Relaxed surfaces of GeCu3S4 (I-42m)

Miller indices refer to the conventional cell with roughly a = 5.2 Å, c = 10.5 Å. A slab's termination, or an adsorbate's site, needn't be the most stable one. Unless it was free, the lattice is the bulk crystal's, which may come from another functional.

A (110) slab (9 Cu, 3 Ge and 12 S atoms), relaxed in RPBE with the first 12 atoms held:
24
Lattice="6.5651 0 0 -2.2055 6.1836 0 0 0 23.6122" pbc="T T F"
S -0.043 2.307 5.605
S 2.172 5.449 5.605
Cu 1.846 3.327 6.288
Ge 6.223 0.241 6.359
Cu -1.054 3.015 7.599
Cu 1.166 6.164 7.599
S 3.277 2.318 7.747
S -1.071 5.384 7.687
Cu 0 0 9.603
S 0.001 2.332 9.603
Ge 2.18 3.092 9.603
S 2.163 5.4 9.603
S 3.278 2.317 11.491
Cu -1.095 3.087 11.497
S -1.111 5.412 11.521
Cu 1.084 6.178 11.497
S 0.053 2.302 13.377
S 2.209 5.36 13.377
Ge -2.186 6.17 13.423
Cu 2.338 2.98 13.545
Cu 3.027 0.17 14.829
Cu 5.216 3.275 14.829
S -1.176 5.458 15.323
S 3.377 2.248 15.391

A (110) slab with CO2H added as an adsorbate (1 C, 9 Cu, 3 Ge, 1 H, 2 O and 12 S atoms), relaxed in RPBE with the first 12 atoms held:
28
Lattice="6.5651 0 0 -2.2055 6.1836 0 0 0 23.6122" pbc="T T F"
S -0.043 2.307 5.605
S 2.172 5.449 5.605
Cu 1.846 3.327 6.288
Ge 6.223 0.241 6.359
Cu -1.054 3.015 7.599
Cu 1.166 6.164 7.599
S 3.277 2.318 7.747
S -1.071 5.384 7.687
Cu 0 0 9.603
S 0.001 2.332 9.603
Ge 2.18 3.092 9.603
S 2.163 5.4 9.603
S 3.295 2.306 11.468
Cu -1.101 3.105 11.505
S -1.126 5.416 11.529
Cu 1.056 6.174 11.507
S 0.054 2.299 13.371
Cu 2.271 3.039 13.423
S 2.186 5.386 13.403
Ge 4.352 6.177 13.43
Cu 5.299 3.318 14.841
Cu 2.991 0.144 14.88
S 3.389 2.285 15.381
S -1.229 5.492 15.363
C 2.345 3.002 16.766
H 3.599 4.471 16.773
O 1.357 2.446 17.166
O 2.788 4.178 17.246

A (110) slab with CO2H added as an adsorbate (1 C, 9 Cu, 3 Ge, 1 H, 2 O and 12 S atoms), relaxed in RPBE with the first 12 atoms held:
28
Lattice="6.5651 0 0 -2.2055 6.1836 0 0 0 23.6122" pbc="T T F"
S 3.374 2.25 5.727
S -1.176 5.458 5.801
Cu 3.027 0.172 6.291
Cu 5.215 3.275 6.291
Cu 2.338 2.98 7.575
S 0.053 2.302 7.744
S 2.209 5.36 7.744
Ge -2.186 6.17 7.702
Cu 3.283 0 9.618
S 3.278 2.318 9.633
Cu -1.103 3.092 9.618
S -1.108 5.41 9.603
S -0.02 2.338 11.523
Ge 2.163 3.102 11.489
S 2.145 5.414 11.527
Cu 4.361 6.178 11.524
S 3.28 2.31 13.351
S -1.123 5.416 13.437
Cu -1.098 3.091 13.471
Cu 1.087 6.166 13.495
Cu 1.887 3.317 14.852
Ge 6.528 0.025 15.303
S -0.049 2.294 15.359
S 2.179 5.471 15.395
C -1.405 5.696 17.155
H 0.667 1.388 17.548
O -1.147 4.561 17.464
O 0.958 0.56 17.993

A (110) slab with CO2H added as an adsorbate (1 C, 9 Cu, 3 Ge, 1 H, 2 O and 12 S atoms), relaxed in RPBE with the first 12 atoms held:
28
Lattice="6.5651 0 0 -2.2055 6.1836 0 0 0 23.6122" pbc="T T F"
S 3.374 2.25 5.727
S -1.176 5.458 5.801
Cu 3.027 0.172 6.291
Cu 5.215 3.275 6.291
Cu 2.338 2.98 7.575
S 0.053 2.302 7.744
S 2.209 5.36 7.744
Ge -2.186 6.17 7.702
Cu 3.283 0 9.618
S 3.278 2.318 9.633
Cu -1.103 3.092 9.618
S -1.108 5.41 9.603
S -0.019 2.344 11.523
Ge 2.164 3.105 11.494
S 2.155 5.418 11.521
Cu -2.192 6.182 11.52
S 3.282 2.315 13.355
S -1.092 5.419 13.416
Cu -1.091 3.08 13.493
Cu 1.123 6.173 13.505
Cu 1.901 3.269 14.905
Ge 6.532 0.058 15.247
S -0.071 2.306 15.394
S 2.221 5.44 15.382
O -1.453 5.408 16.727
O 1.978 0.972 17.592
C -0.654 6.021 17.631
H -0.431 5.303 18.448

A (110) slab (9 Cu, 3 Ge and 12 S atoms), relaxed in RPBE with the first 12 atoms held:
24
Lattice="6.5651 0 0 -2.2055 6.1836 0 0 0 23.6122" pbc="T T F"
S 3.374 2.25 5.727
S -1.176 5.458 5.801
Cu 3.027 0.172 6.291
Cu 5.215 3.275 6.291
Cu 2.338 2.98 7.575
S 0.053 2.302 7.744
S 2.209 5.36 7.744
Ge -2.186 6.17 7.702
Cu 3.283 0 9.618
S 3.278 2.318 9.633
Cu -1.103 3.092 9.618
S -1.108 5.41 9.603
Cu 6.554 0.007 11.51
S -0.013 2.356 11.534
Ge 2.167 3.1 11.488
S 2.135 5.404 11.534
S 3.26 2.33 13.357
S -1.094 5.401 13.438
Cu -1.079 3.035 13.533
Cu 1.14 6.18 13.533
Ge 6.203 0.255 14.773
Cu 1.833 3.337 14.82
S -0.057 2.322 15.518
S 2.152 5.459 15.52

A (101) slab (12 Cu, 4 Ge and 16 S atoms), relaxed in RPBE with the first 14 atoms held:
32
Lattice="6.5651 0 0 -2.2055 9.7713 0 0 0 23.7158" pbc="T T F"
S 3.288 2.915 10.052
S -1.098 7.801 10.052
Cu 1.103 2.437 10.661
Cu 3.283 7.323 10.661
S 0.016 4.398 11.251
S 2.196 9.284 11.251
Cu 4.385 3.902 11.858
Cu 0 8.787 11.858
S 1.108 0.982 12.465
S 3.288 5.867 12.465
Cu 5.488 0.481 13.055
Cu 1.103 5.366 13.055
S 4.385 2.426 13.664
S -0.001 7.312 13.664
S 3.369 0.346 7.522
S -0.968 4.96 7.575
Cu 1.723 8.079 7.89
Cu 3.694 4.57 8.578
Cu -0.721 9.524 8.652
S 0.032 1.476 8.841
S 2.168 6.226 8.899
Ge 4.471 0.995 9.429
Ge -0.056 5.794 9.395
Ge 2.183 1.867 14.318
Ge 4.351 6.905 14.288
S 1.005 3.799 14.845
S 3.301 8.816 14.86
Cu 5.265 3.847 15.146
Cu 1.077 8.747 15.056
Cu 2.692 4.73 15.817
S 2.167 0.561 16.09
S 4.572 5.693 16.229

A (101) slab (12 Cu, 4 Ge and 16 S atoms), relaxed in RPBE with the first 17 atoms held:
32
Lattice="6.5651 0 0 -2.2055 9.7713 0 0 0 23.7158" pbc="T T F"
S 3.369 0.346 6.272
S -0.968 4.96 6.325
Cu 1.723 8.079 6.64
Cu 3.694 4.57 7.328
Cu -0.721 9.524 7.402
S 0.032 1.476 7.591
S 2.168 6.226 7.649
Ge -0.056 5.794 8.145
Ge 4.471 0.995 8.179
S 3.288 2.915 8.802
S -1.098 7.801 8.802
Cu 1.103 2.437 9.411
Cu 3.283 7.323 9.411
S 0.016 4.398 10.001
S 2.196 9.284 10.001
Cu 4.385 3.902 10.608
Cu 0 8.787 10.608
S 1.076 0.962 11.196
S 3.328 5.892 11.258
Cu 1.139 5.328 11.827
Cu 5.481 0.415 11.854
S 4.309 2.377 12.38
S 0.06 7.305 12.385
Ge 2.134 1.828 13.061
Ge 4.416 6.909 13.057
S 0.974 3.761 13.599
S 3.343 8.803 13.666
Cu 5.212 3.799 13.849
Cu 1.117 8.734 13.803
Cu 2.687 4.713 14.521
S 2.149 0.513 14.827
S 4.58 5.65 14.966

A (101) slab with CO2H added as an adsorbate (1 C, 12 Cu, 4 Ge, 1 H, 2 O and 16 S atoms), relaxed in RPBE with the first 17 atoms held:
36
Lattice="6.5651 0 0 -2.2055 9.7713 0 0 0 23.7158" pbc="T T F"
S 3.369 0.346 6.272
S -0.968 4.96 6.325
Cu 1.723 8.079 6.64
Cu 3.694 4.57 7.328
Cu -0.721 9.524 7.402
S 0.032 1.476 7.591
S 2.168 6.226 7.649
Ge -0.056 5.794 8.145
Ge 4.471 0.995 8.179
S 3.288 2.915 8.802
S -1.098 7.801 8.802
Cu 1.103 2.437 9.411
Cu 3.283 7.323 9.411
S 0.016 4.398 10.001
S 2.196 9.284 10.001
Cu 4.385 3.902 10.608
Cu 0 8.787 10.608
S 1.07 0.963 11.236
S 3.293 5.884 11.267
Cu 1.123 5.309 11.849
Cu 5.453 0.389 11.863
S 4.335 2.383 12.405
S -0.024 7.264 12.355
Ge 2.153 1.963 12.971
Ge 4.366 6.907 13.062
S 0.948 3.78 13.675
Cu 1.183 8.557 13.688
S 3.38 8.825 13.73
Cu 5.199 3.823 13.878
Cu 2.653 4.761 14.567
S 2.122 0.368 14.784
S 4.562 5.674 14.984
C 3.217 1.1 16.034
O 3.711 2.208 16.036
O 3.374 0.187 17.034
H 3.961 0.61 17.695

A (101) slab with CO2H added as an adsorbate (1 C, 12 Cu, 4 Ge, 1 H, 2 O and 16 S atoms), relaxed in RPBE with the first 17 atoms held:
36
Lattice="6.5651 0 0 -2.2055 9.7713 0 0 0 23.7158" pbc="T T F"
S 3.369 0.346 6.272
S -0.968 4.96 6.325
Cu 1.723 8.079 6.64
Cu 3.694 4.57 7.328
Cu -0.721 9.524 7.402
S 0.032 1.476 7.591
S 2.168 6.226 7.649
Ge -0.056 5.794 8.145
Ge 4.471 0.995 8.179
S 3.288 2.915 8.802
S -1.098 7.801 8.802
Cu 1.103 2.437 9.411
Cu 3.283 7.323 9.411
S 0.016 4.398 10.001
S 2.196 9.284 10.001
Cu 4.385 3.902 10.608
Cu 0 8.787 10.608
S 1.068 0.962 11.231
S 3.3 5.883 11.267
Cu 1.123 5.323 11.831
Cu 5.45 0.404 11.858
S 4.337 2.39 12.414
S -0.019 7.27 12.365
Ge 2.145 1.965 12.966
Ge 4.375 6.874 13.075
S 0.972 3.806 13.65
Cu 1.162 8.61 13.69
S 3.378 8.806 13.709
Cu 5.23 3.83 13.87
Cu 2.677 4.691 14.657
S 2.204 0.433 14.803
S 4.577 5.656 15.003
H 2.369 9.72 15.801
C 3.298 1.372 16.007
O 4.407 0.722 16.389
O 2.971 2.445 16.452

A (101) slab with CO2H added as an adsorbate (1 C, 12 Cu, 4 Ge, 1 H, 2 O and 16 S atoms), relaxed in RPBE with the first 17 atoms held:
36
Lattice="6.5651 0 0 -2.2055 9.7713 0 0 0 23.7158" pbc="T T F"
S 4.572 5.693 6.237
S 2.167 0.561 6.376
Cu 2.692 4.73 6.648
Cu 5.265 3.847 7.319
Cu 1.077 8.747 7.409
S 1.005 3.799 7.621
S 3.301 8.816 7.605
Ge 2.183 1.867 8.148
Ge 4.351 6.905 8.178
S 4.385 2.426 8.802
S -0.001 7.312 8.802
Cu 5.488 0.481 9.411
Cu 1.103 5.366 9.411
S 1.108 0.982 10.001
S 3.288 5.867 10.001
Cu 4.385 3.902 10.608
Cu 0 8.787 10.608
S 0.025 4.358 11.23
S 2.202 9.302 11.267
Cu 3.25 7.318 11.812
Cu 1.057 2.345 11.873
S 3.294 2.85 12.35
S -1.126 7.789 12.445
Ge 0.031 5.866 12.946
Ge 4.467 0.984 13.072
S 0.011 1.469 13.712
S 2.17 6.265 13.66
Cu 3.529 4.49 13.811
Cu -0.725 9.528 13.814
Cu 1.644 8.109 14.653
S -1.045 4.743 14.824
S 3.338 0.396 14.975
C -1.157 6.033 16.099
O -0.458 7.02 16.21
O 4.435 5.682 16.986
H 4.442 6.37 17.683

A (101) slab with CO2H added as an adsorbate (1 C, 12 Cu, 4 Ge, 1 H, 2 O and 16 S atoms), relaxed in RPBE with the first 17 atoms held:
36
Lattice="6.5651 0 0 -2.2055 9.7713 0 0 0 23.7158" pbc="T T F"
S 4.572 5.693 6.237
S 2.167 0.561 6.376
Cu 2.692 4.73 6.648
Cu 5.265 3.847 7.319
Cu 1.077 8.747 7.409
S 1.005 3.799 7.621
S 3.301 8.816 7.605
Ge 2.183 1.867 8.148
Ge 4.351 6.905 8.178
S 4.385 2.426 8.802
S -0.001 7.312 8.802
Cu 5.488 0.481 9.411
Cu 1.103 5.366 9.411
S 1.108 0.982 10.001
S 3.288 5.867 10.001
Cu 4.385 3.902 10.608
Cu 0 8.787 10.608
S 0.02 4.408 11.215
S 2.194 9.303 11.214
Cu 1.03 2.395 11.836
Cu 3.279 7.332 11.809
S 3.245 2.916 12.383
S -1.092 7.824 12.431
Ge 4.41 0.983 13.016
Ge -0.051 5.826 13.061
S -0.032 1.421 13.621
S 2.16 6.331 13.59
Cu 3.64 4.641 13.801
Cu -1.148 9.27 14.238
S 3.287 0.1 14.751
S -0.985 4.869 14.806
Cu 2.235 8.054 15.127
O -1.316 8.513 16.142
O 3.295 7.417 16.61
C 4.484 7.81 16.856
H -1.681 7.484 17.839

A (101) slab (12 Cu, 4 Ge and 16 S atoms), relaxed in RPBE with the first 17 atoms held:
32
Lattice="6.5651 0 0 -2.2055 9.7713 0 0 0 23.7158" pbc="T T F"
S 4.572 5.693 6.237
S 2.167 0.561 6.376
Cu 2.692 4.73 6.648
Cu 5.265 3.847 7.319
Cu 1.077 8.747 7.409
S 1.005 3.799 7.621
S 3.301 8.816 7.605
Ge 2.183 1.867 8.148
Ge 4.351 6.905 8.178
S 4.385 2.426 8.802
S -0.001 7.312 8.802
Cu 5.488 0.481 9.411
Cu 1.103 5.366 9.411
S 1.108 0.982 10.001
S 3.288 5.867 10.001
Cu 4.385 3.902 10.608
Cu 0 8.787 10.608
S 0.017 4.361 11.199
S 2.196 9.327 11.26
Cu 3.234 7.337 11.815
Cu 1.063 2.376 11.865
S 3.285 2.905 12.382
S -1.119 7.762 12.382
Ge -0.08 5.762 13.048
Ge 4.462 1.014 13.077
S 2.133 6.221 13.563
S 0.029 1.444 13.683
Cu -0.718 9.468 13.798
Cu 3.662 4.565 13.862
Cu 1.663 8.078 14.56
S -0.998 4.935 14.869
S 3.338 0.349 14.961

A (102) slab (15 Cu, 5 Ge and 20 S atoms), relaxed in RPBE:
40
Lattice="5.3499 0 0 0 15.154 0 0 0 21.7343" pbc="T T F"
S 4.018 9.592 6.884
S 4.073 13.271 6.865
S 4.19 5.753 6.988
S 3.967 1.886 7.063
Cu 5.034 3.816 7.521
Cu 5.017 7.696 7.535
Ge 5.022 11.424 7.592
Cu 5.063 15.14 7.584
Cu 2.883 5.729 8.82
Ge 2.72 1.92 8.948
Cu 2.767 9.456 8.901
Cu 2.861 13.307 8.873
S 1.441 0.009 8.996
S 1.43 3.853 8.964
S 1.399 7.569 8.977
S 1.418 11.415 8.984
S 4.043 1.946 10.848
Cu 0.025 0.022 10.867
Cu 0.069 3.825 10.85
S 4.058 5.728 10.869
Ge 0.058 7.599 10.867
S 4.058 9.47 10.866
Cu 0.069 11.374 10.884
S 4.043 13.252 10.886
S 1.441 0.035 12.739
S 1.418 3.784 12.75
Cu 2.767 5.743 12.833
S 1.399 7.629 12.757
S 1.43 11.345 12.771
Ge 2.72 13.278 12.787
Cu 2.861 1.892 12.861
Cu 2.883 9.47 12.914
Cu 5.063 0.058 14.15
Ge 5.022 3.774 14.142
Cu 5.017 7.502 14.199
Cu 5.034 11.383 14.213
S 4.19 9.445 14.746
S 3.967 13.312 14.671
S 4.073 1.927 14.869
S 4.018 5.606 14.85
